Relaxed surfaces of PtIn3 (Immm)

Miller indices refer to the conventional cell with roughly a = 4.5 Å, b = 13.4 Å, c = 6.4 Å. A slab's termination, or an adsorbate's site, needn't be the most stable one. Unless it was free, the lattice is the bulk crystal's, which may come from another functional.

A (011) slab (18 In and 6 Pt atoms), relaxed in r2SCAN:
24
Lattice="4.531 0 0 2.2655 7.3444 0 0 0 30.4115" pbc="T T F"
In 4.531 2.905 7.245
In 2.265 0.699 8.129
Pt 2.265 3.367 8.624
In 2.265 6.056 8.829
In 4.531 4.027 10.141
Pt 4.531 6.721 10.497
In 2.265 2.079 11.059
In 4.531 0.03 11.88
In 4.531 5.296 12.883
In 2.265 3.296 13.682
Pt 2.265 5.995 14.281
In 4.531 1.374 14.674
In 4.531 6.666 15.737
Pt 2.265 2.045 16.131
In 2.265 4.744 16.73
In 4.531 2.744 17.528
In 2.265 0.666 18.532
In 2.265 5.962 19.353
Pt 4.531 1.32 19.915
In 4.531 4.013 20.27
In 2.265 1.985 21.582
Pt 2.265 4.674 21.787
In 2.265 7.341 22.282
In 4.531 5.135 23.166

A (010) slab (24 In and 8 Pt atoms), relaxed in r2SCAN:
32
Lattice="6.2744 0 0 0 9.062 0 0 0 27.6213" pbc="T T F"
In 0.351 2.265 8.061
In 5.924 6.796 8.061
In 4.675 0.195 9.301
In 4.675 4.336 9.301
In 1.599 4.726 9.301
In 1.599 8.867 9.301
Pt 2.879 2.265 9.359
Pt 3.395 6.796 9.359
Pt 0 0 11.62
In 4.609 2.265 11.649
Pt 0 4.531 11.62
In 1.666 6.796 11.649
In 1.543 2.265 11.686
In 4.731 6.796 11.686
In 4.59 0.029 13.811
In 4.59 4.502 13.811
In 1.684 4.56 13.811
In 1.684 9.033 13.811
In 1.543 2.265 15.936
In 4.731 6.796 15.936
Pt 0 0 16.002
In 4.609 2.265 15.972
Pt 0 4.531 16.002
In 1.666 6.796 15.972
In 4.675 0.195 18.321
Pt 2.879 2.265 18.262
In 4.675 4.336 18.321
In 1.599 4.726 18.321
Pt 3.395 6.796 18.262
In 1.599 8.867 18.321
In 0.351 2.265 19.56
In 5.924 6.796 19.56

A (101) slab (18 In and 6 Pt atoms), relaxed in r2SCAN:
24
Lattice="7.6859 0 0 -3.7892 6.6869 0 0 0 23.652" pbc="T T F"
In 4.039 2.327 7.185
In 0.033 4.661 7.185
In 0.001 0.001 7.272
Pt 5.181 0.083 8.23
Pt -2.482 4.549 8.23
In 2.572 0.179 9.081
In -1.112 2.326 9.081
In 2.596 4.456 9.159
In 1.419 2.436 10.833
In 5.224 0.057 10.97
In -2.526 4.573 10.97
Pt 2.588 0.154 11.826
Pt -1.142 2.327 11.826
In 3.908 2.424 12.682
In 0.182 4.595 12.682
In 0.026 0.045 12.819
In 2.746 4.712 14.493
In 2.558 0.155 14.571
In -1.126 2.302 14.571
Pt 3.95 2.397 15.422
Pt 0.138 4.619 15.422
In 1.445 2.48 16.38
In 5.092 0.154 16.467
In -2.377 4.506 16.467

A (031) slab (18 In and 6 Pt atoms), relaxed in r2SCAN:
24
Lattice="4.531 0 0 2.2655 11.5185 0 0 0 23.503" pbc="T T F"
In 2.268 4.139 7.179
In 4.526 7.788 7.29
In 4.52 0.015 7.386
Pt 4.534 5.212 8.181
Pt 2.26 9.043 8.255
In 4.536 2.545 8.755
In 2.268 6.496 9.196
In 4.526 10.245 9.208
In 2.267 1.224 10.702
In 4.535 5.225 10.896
In 2.264 8.949 11.025
Pt 4.531 2.552 11.497
Pt 4.531 10.232 12.006
In 2.267 3.835 12.478
In 4.526 7.558 12.607
In 4.529 0.041 12.801
In 4.536 2.539 14.295
In 2.263 6.287 14.307
In 4.526 10.239 14.748
Pt 2.271 3.741 15.248
Pt 4.528 7.571 15.322
In 2.276 1.25 16.117
In 4.536 4.996 16.213
In 2.263 8.645 16.324
